Relaxed structures from a DFT study of AlMeCl2 adsorbed on Si(100)-(2×1), with one Cl on each dimer atom

They can include metastable forms and reference structures, such as a clean host or a free molecule. Learned potentials proposed many of the starting structures, and made any amorphous part.

A slab (AlCCl10H19Si56), relaxed in r2SCAN+rVV10 with the first 32 atoms held:
87
Lattice="10.8715 0 0 0 10.8715 0 0 0 32" pbc="T T F"
H 0.805 0.805 5.004
H 6.24 0.804 5
H 1.913 1.913 5.004
H 7.35 1.914 5
H 3.523 3.523 5.004
H 8.958 3.522 5
H 4.63 4.63 5.004
H 10.068 4.632 5
H 0.804 6.24 5
H 6.241 6.241 5.004
H 7.348 7.348 5.004
H 1.914 7.35 5
H 3.522 8.958 5
H 8.959 8.959 5.004
H 4.632 10.068 5
H 10.066 10.066 5.004
Si 0 0 5.927
Si 5.436 0 5.927
Si 2.718 2.718 5.927
Si 8.154 2.718 5.927
Si 0 5.436 5.927
Si 5.436 5.436 5.927
Si 2.718 8.154 5.927
Si 8.154 8.154 5.927
Si 4.077 1.359 7.286
Si 9.513 1.359 7.286
Si 1.359 4.077 7.286
Si 6.795 4.077 7.286
Si 4.077 6.795 7.286
Si 9.513 6.795 7.286
Si 1.359 9.513 7.286
Si 6.795 9.513 7.286
Si 8.133 0.021 8.643
Si 5.458 2.696 8.643
Si 10.849 2.74 8.643
Si 8.176 5.414 8.643
Si 2.695 5.459 8.642
Si 0.022 8.132 8.644
Si 5.414 8.176 8.642
Si 2.74 10.85 8.643
Si 1.356 1.357 9.921
Si 4.076 4.078 9.92
Si 6.797 6.798 9.921
Si 9.513 9.513 9.923
Si 6.796 1.358 10.077
Si 9.514 4.077 10.079
Si 1.36 6.794 10.078
Si 4.077 9.512 10.079
Si 10.87 0 11.247
Si 2.714 2.721 11.239
Si 5.433 5.441 11.239
Si 8.154 8.155 11.247
Si 8.156 2.714 11.475
Si 0.002 5.435 11.476
Si 2.719 8.152 11.476
Si 5.44 10.87 11.475
Si 9.58 1.292 12.732
Si 4.003 1.419 12.714
Si 1.424 4.006 12.728
Si 6.734 4.152 12.714
Si 4.147 6.73 12.728
Si 9.448 6.86 12.725
Si 6.862 9.446 12.732
Si 1.294 9.578 12.725
Si 2.214 0.5 13.943
Si 0.503 2.213 13.95
Si 4.919 3.235 13.896
Si 3.207 4.947 13.95
Si 7.654 5.94 13.943
Si 5.941 7.651 13.95
Si 10.371 8.654 13.942
Si 8.661 10.365 13.945
Cl 5.561 2.594 15.8
Cl 0.006 2.71 15.878
Cl 8.16 5.421 15.864
Cl 2.696 5.458 15.865
Cl 5.444 8.147 15.879
Cl 10.867 8.159 15.874
Cl 8.177 10.848 15.887
Cl 2.732 10.864 15.864
Al 4.936 3.21 18.347
Cl 2.885 2.749 18.36
Cl 5.404 5.26 18.359
H 5.986 0.898 18.521
H 7.244 2.148 18.524
C 6.244 1.895 18.884
H 6.295 1.841 19.976

A slab (AlCCl10H19Si56), relaxed in r2SCAN+rVV10 with the first 32 atoms held:
87
Lattice="10.8715 0 0 0 10.8715 0 0 0 32" pbc="T T F"
H 0.805 0.805 5.004
H 6.24 0.804 5
H 1.913 1.913 5.004
H 7.35 1.914 5
H 3.523 3.523 5.004
H 8.958 3.522 5
H 4.63 4.63 5.004
H 10.068 4.632 5
H 0.804 6.24 5
H 6.241 6.241 5.004
H 7.348 7.348 5.004
H 1.914 7.35 5
H 3.522 8.958 5
H 8.959 8.959 5.004
H 4.632 10.068 5
H 10.066 10.066 5.004
Si 0 0 5.927
Si 5.436 0 5.927
Si 2.718 2.718 5.927
Si 8.154 2.718 5.927
Si 0 5.436 5.927
Si 5.436 5.436 5.927
Si 2.718 8.154 5.927
Si 8.154 8.154 5.927
Si 4.077 1.359 7.286
Si 9.513 1.359 7.286
Si 1.359 4.077 7.286
Si 6.795 4.077 7.286
Si 4.077 6.795 7.286
Si 9.513 6.795 7.286
Si 1.359 9.513 7.286
Si 6.795 9.513 7.286
Si 8.133 0.021 8.642
Si 5.458 2.696 8.643
Si 10.85 2.74 8.642
Si 8.177 5.414 8.643
Si 2.695 5.459 8.641
Si 0.022 8.132 8.644
Si 5.414 8.177 8.642
Si 2.74 10.85 8.644
Si 1.356 1.358 9.922
Si 4.075 4.078 9.919
Si 6.797 6.798 9.92
Si 9.513 9.512 9.924
Si 6.796 1.358 10.076
Si 9.515 4.077 10.079
Si 1.359 6.794 10.078
Si 4.077 9.512 10.078
Si 10.87 -0.001 11.247
Si 2.714 2.721 11.241
Si 5.434 5.441 11.237
Si 8.154 8.155 11.247
Si 8.158 2.712 11.473
Si 0.003 5.435 11.477
Si 2.717 8.153 11.476
Si 5.44 10.869 11.474
Si 9.58 1.29 12.732
Si 4.002 1.418 12.713
Si 1.424 4.006 12.731
Si 6.735 4.149 12.709
Si 4.147 6.731 12.726
Si 9.449 6.861 12.726
Si 6.864 9.448 12.731
Si 1.293 9.578 12.726
Si 2.216 0.499 13.946
Si 4.925 3.229 13.895
Si 3.216 4.941 13.945
Si 7.651 5.94 13.936
Si 5.941 7.651 13.944
Si 10.37 8.655 13.943
Si 0.502 2.211 13.951
Si 8.659 10.367 13.952
Cl 5.57 2.605 15.795
Cl 10.866 2.713 15.874
Cl 2.731 5.445 15.876
Cl 8.141 5.426 15.867
Cl 5.452 8.138 15.881
Cl -0.001 8.152 15.873
Cl 2.744 10.861 15.861
Cl 8.165 10.851 15.886
H 5.24 5.506 17.721
Cl 2.794 2.722 18.332
Al 4.862 3.085 18.405
C 5.551 4.878 18.559
H 6.641 4.888 18.606
Cl 6.046 1.413 18.894
H 5.173 5.348 19.471

A slab (AlCCl10H19Si56), relaxed in r2SCAN+rVV10 with the first 32 atoms held:
87
Lattice="10.8715 0 0 0 10.8715 0 0 0 32" pbc="T T F"
H 0.805 0.805 5.004
H 6.24 0.804 5
H 1.913 1.913 5.004
H 7.35 1.914 5
H 3.523 3.523 5.004
H 8.958 3.522 5
H 4.63 4.63 5.004
H 10.068 4.632 5
H 0.804 6.24 5
H 6.241 6.241 5.004
H 7.348 7.348 5.004
H 1.914 7.35 5
H 3.522 8.958 5
H 8.959 8.959 5.004
H 4.632 10.068 5
H 10.066 10.066 5.004
Si 0 0 5.927
Si 5.436 0 5.927
Si 2.718 2.718 5.927
Si 8.154 2.718 5.927
Si 0 5.436 5.927
Si 5.436 5.436 5.927
Si 2.718 8.154 5.927
Si 8.154 8.154 5.927
Si 4.077 1.359 7.286
Si 9.513 1.359 7.286
Si 1.359 4.077 7.286
Si 6.795 4.077 7.286
Si 4.077 6.795 7.286
Si 9.513 6.795 7.286
Si 1.359 9.513 7.286
Si 6.795 9.513 7.286
Si 8.131 0.022 8.642
Si 5.458 2.696 8.644
Si 10.849 2.741 8.642
Si 8.176 5.415 8.644
Si 2.696 5.458 8.642
Si 0.022 8.131 8.644
Si 5.415 8.175 8.642
Si 2.74 10.85 8.643
Si 1.358 1.361 9.919
Si 4.078 4.08 9.922
Si 6.795 6.795 9.924
Si 9.509 9.511 9.92
Si 6.796 1.359 10.078
Si 9.513 4.077 10.078
Si 1.36 6.793 10.079
Si 4.078 9.512 10.076
Si 10.867 0.003 11.237
Si 2.715 2.722 11.241
Si 5.436 5.438 11.247
Si 8.153 8.154 11.247
Si 8.154 2.719 11.476
Si 0.001 5.434 11.477
Si 2.724 8.15 11.473
Si 5.438 10.868 11.474
Si 9.577 1.29 12.725
Si 4.018 1.434 12.714
Si 1.43 4.013 12.731
Si 6.729 4.143 12.726
Si 4.146 6.728 12.732
Si 9.447 6.859 12.726
Si 6.859 9.444 12.731
Si 1.287 9.573 12.709
Si 2.207 0.511 13.895
Si 0.494 2.221 13.945
Si 4.937 3.221 13.946
Si 7.652 5.938 13.943
Si 10.368 8.657 13.936
Si 8.656 10.367 13.944
Si 3.224 4.934 13.951
Si 5.941 7.649 13.952
Cl 2.832 10.739 15.796
Cl 5.444 2.693 15.863
Cl 10.862 2.71 15.874
Cl 2.723 5.441 15.875
Cl 8.155 5.438 15.873
Cl 5.456 8.142 15.886
Cl 0.011 8.166 15.866
Cl 8.167 10.857 15.88
H 10.782 0.193 17.674
Cl 2.709 2.629 18.339
Al 2.319 0.565 18.402
C 0.516 10.771 18.534
H 0.492 9.683 18.611
Cl 3.97 10.23 18.908
H 0.029 0.308 19.424

A slab (AlCCl10H19Si56), relaxed in r2SCAN+rVV10 with the first 32 atoms held:
87
Lattice="10.8715 0 0 0 10.8715 0 0 0 32" pbc="T T F"
H 0.805 0.805 5.004
H 6.24 0.804 5
H 1.913 1.913 5.004
H 7.35 1.914 5
H 3.523 3.523 5.004
H 8.958 3.522 5
H 4.63 4.63 5.004
H 10.068 4.632 5
H 0.804 6.24 5
H 6.241 6.241 5.004
H 7.348 7.348 5.004
H 1.914 7.35 5
H 3.522 8.958 5
H 8.959 8.959 5.004
H 4.632 10.068 5
H 10.066 10.066 5.004
Si 0 0 5.927
Si 5.436 0 5.927
Si 2.718 2.718 5.927
Si 8.154 2.718 5.927
Si 0 5.436 5.927
Si 5.436 5.436 5.927
Si 2.718 8.154 5.927
Si 8.154 8.154 5.927
Si 4.077 1.359 7.286
Si 9.513 1.359 7.286
Si 1.359 4.077 7.286
Si 6.795 4.077 7.286
Si 4.077 6.795 7.286
Si 9.513 6.795 7.286
Si 1.359 9.513 7.286
Si 6.795 9.513 7.286
Si 8.132 0.022 8.644
Si 5.458 2.696 8.642
Si 10.849 2.74 8.643
Si 8.176 5.415 8.642
Si 2.696 5.458 8.643
Si 0.021 8.133 8.642
Si 5.414 8.176 8.644
Si 2.74 10.85 8.642
Si 1.357 1.357 9.921
Si 4.078 4.077 9.92
Si 6.797 6.796 9.922
Si 9.513 9.512 9.922
Si 6.793 1.36 10.078
Si 9.511 4.078 10.078
Si 1.358 6.797 10.077
Si 4.077 9.514 10.078
Si 2.72 2.714 11.24
Si 5.439 5.434 11.242
Si 8.155 8.155 11.246
Si 0 10.87 11.245
Si 5.435 0.001 11.476
Si 8.151 2.72 11.475
Si 10.867 5.442 11.473
Si 2.714 8.157 11.475
Si 9.575 1.292 12.722
Si 4.007 1.423 12.729
Si 1.419 4.007 12.713
Si 6.732 4.149 12.73
Si 4.149 6.737 12.716
Si 9.444 6.864 12.732
Si 6.861 9.448 12.724
Si 1.29 9.579 12.732
Si 2.209 0.505 13.947
Si 0.497 2.216 13.933
Si 4.94 3.215 13.941
Si 3.23 4.924 13.9
Si 5.937 7.657 13.944
Si 8.656 10.369 13.942
Si 7.649 5.944 13.951
Si 10.367 8.657 13.951
Cl 2.622 5.51 15.82
Cl 2.695 0.023 15.886
Cl 8.154 0.002 15.872
Cl 5.423 2.729 15.878
Cl 10.849 2.735 15.857
Cl 8.148 5.449 15.879
Cl 5.411 8.168 15.86
Cl 10.865 8.164 15.882
H 2.242 2.714 17.718
Cl 5.348 5.523 18.406
H 3.776 2.37 18.523
C 2.892 3.008 18.546
Al 3.35 4.878 18.466
Cl 1.938 6.348 18.99
H 2.345 2.798 19.469

A slab (AlCCl10H19Si56), relaxed in r2SCAN+rVV10 with the first 32 atoms held:
87
Lattice="10.8715 0 0 0 10.8715 0 0 0 32" pbc="T T F"
H 0.805 0.805 5.004
H 6.24 0.804 5
H 1.913 1.913 5.004
H 7.35 1.914 5
H 3.523 3.523 5.004
H 8.958 3.522 5
H 4.63 4.63 5.004
H 10.068 4.632 5
H 0.804 6.24 5
H 6.241 6.241 5.004
H 7.348 7.348 5.004
H 1.914 7.35 5
H 3.522 8.958 5
H 8.959 8.959 5.004
H 4.632 10.068 5
H 10.066 10.066 5.004
Si 0 0 5.927
Si 5.436 0 5.927
Si 2.718 2.718 5.927
Si 8.154 2.718 5.927
Si 0 5.436 5.927
Si 5.436 5.436 5.927
Si 2.718 8.154 5.927
Si 8.154 8.154 5.927
Si 4.077 1.359 7.286
Si 9.513 1.359 7.286
Si 1.359 4.077 7.286
Si 6.795 4.077 7.286
Si 4.077 6.795 7.286
Si 9.513 6.795 7.286
Si 1.359 9.513 7.286
Si 6.795 9.513 7.286
Si 8.132 0.022 8.643
Si 5.457 2.697 8.642
Si 10.85 2.74 8.643
Si 8.176 5.414 8.643
Si 2.696 5.458 8.642
Si 0.022 8.132 8.642
Si 5.414 8.176 8.643
Si 2.74 10.85 8.643
Si 1.36 1.36 9.922
Si 4.076 4.078 9.922
Si 6.794 6.794 9.922
Si 9.514 9.512 9.921
Si 6.795 1.36 10.076
Si 9.513 4.078 10.078
Si 1.359 6.795 10.077
Si 4.077 9.513 10.078
Si 0.002 -0.001 11.242
Si 2.719 2.718 11.243
Si 5.436 5.435 11.244
Si 8.155 8.152 11.242
Si 5.433 0.004 11.473
Si 8.15 2.721 11.474
Si 0.003 5.435 11.475
Si 2.719 8.151 11.475
Si 9.579 1.295 12.718
Si 4.017 1.437 12.727
Si 1.428 4.011 12.726
Si 6.717 4.136 12.728
Si 4.143 6.726 12.726
Si 9.449 6.86 12.725
Si 6.859 9.447 12.718
Si 1.294 9.576 12.725
Si 2.216 0.508 13.926
Si 0.501 2.216 13.935
Si 3.237 4.918 13.936
Si 7.645 5.938 13.926
Si 5.939 7.653 13.935
Si 10.369 8.656 13.939
Si 8.659 10.367 13.927
Si 4.943 3.211 13.978
H 6.138 2.009 15.78
C 5.365 2.784 15.776
Cl 2.732 0.037 15.868
Cl 0.001 2.704 15.871
Cl 2.756 5.399 15.886
Cl 8.116 5.424 15.869
Cl 5.451 8.155 15.871
Cl 10.863 8.163 15.874
Cl 8.157 10.87 15.864
H 4.447 2.424 16.249
H 5.726 3.699 16.253
Cl 5.359 0.266 18.362
Al 5.868 2.28 18.433
Cl 7.881 2.792 18.36
Cl 4.476 3.67 19.097

A slab (AlCCl10H19Si56), relaxed in r2SCAN+rVV10 with the first 32 atoms held:
87
Lattice="10.8715 0 0 0 10.8715 0 0 0 32" pbc="T T F"
H 0.805 0.805 5.004
H 6.24 0.804 5
H 1.913 1.913 5.004
H 7.35 1.914 5
H 3.523 3.523 5.004
H 8.958 3.522 5
H 4.63 4.63 5.004
H 10.068 4.632 5
H 0.804 6.24 5
H 6.241 6.241 5.004
H 7.348 7.348 5.004
H 1.914 7.35 5
H 3.522 8.958 5
H 8.959 8.959 5.004
H 4.632 10.068 5
H 10.066 10.066 5.004
Si 0 0 5.927
Si 5.436 0 5.927
Si 2.718 2.718 5.927
Si 8.154 2.718 5.927
Si 0 5.436 5.927
Si 5.436 5.436 5.927
Si 2.718 8.154 5.927
Si 8.154 8.154 5.927
Si 4.077 1.359 7.286
Si 9.513 1.359 7.286
Si 1.359 4.077 7.286
Si 6.795 4.077 7.286
Si 4.077 6.795 7.286
Si 9.513 6.795 7.286
Si 1.359 9.513 7.286
Si 6.795 9.513 7.286
Si 8.132 0.022 8.642
Si 5.458 2.696 8.642
Si 10.85 2.74 8.643
Si 8.176 5.414 8.643
Si 2.697 5.457 8.643
Si 0.022 8.132 8.643
Si 5.414 8.176 8.643
Si 2.74 10.85 8.643
Si 1.36 1.361 9.922
Si 4.078 4.076 9.922
Si 6.793 6.795 9.922
Si 9.512 9.514 9.921
Si 6.795 1.36 10.077
Si 9.513 4.077 10.078
Si 1.36 6.795 10.076
Si 4.077 9.513 10.078
Si -0.001 0.002 11.242
Si 2.718 2.72 11.244
Si 5.435 5.437 11.244
Si 8.152 8.155 11.242
Si 5.435 0.003 11.475
Si 8.151 2.719 11.475
Si 0.004 5.434 11.474
Si 2.721 8.15 11.474
Si 9.577 1.294 12.725
Si 4.011 1.428 12.727
Si 1.437 4.019 12.728
Si 6.726 4.143 12.726
Si 4.136 6.718 12.728
Si 9.447 6.859 12.718
Si 6.86 9.449 12.725
Si 1.295 9.579 12.719
Si 2.215 0.502 13.935
Si 0.508 2.216 13.927
Si 4.917 3.237 13.936
Si 7.653 5.939 13.935
Si 5.939 7.646 13.927
Si 10.367 8.659 13.927
Si 8.657 10.369 13.939
Si 3.211 4.944 13.979
C 2.789 5.37 15.777
H 2.019 6.147 15.783
Cl 2.703 0.001 15.871
Cl 0.037 2.732 15.868
Cl 5.398 2.757 15.887
Cl 8.154 5.45 15.871
Cl 5.424 8.117 15.869
Cl 10.868 8.155 15.864
Cl 8.162 10.864 15.874
H 2.425 4.454 16.253
H 3.709 5.724 16.252
Cl 0.283 5.361 18.372
Al 2.291 5.892 18.44
Cl 2.782 7.909 18.351
Cl 3.701 4.521 19.105
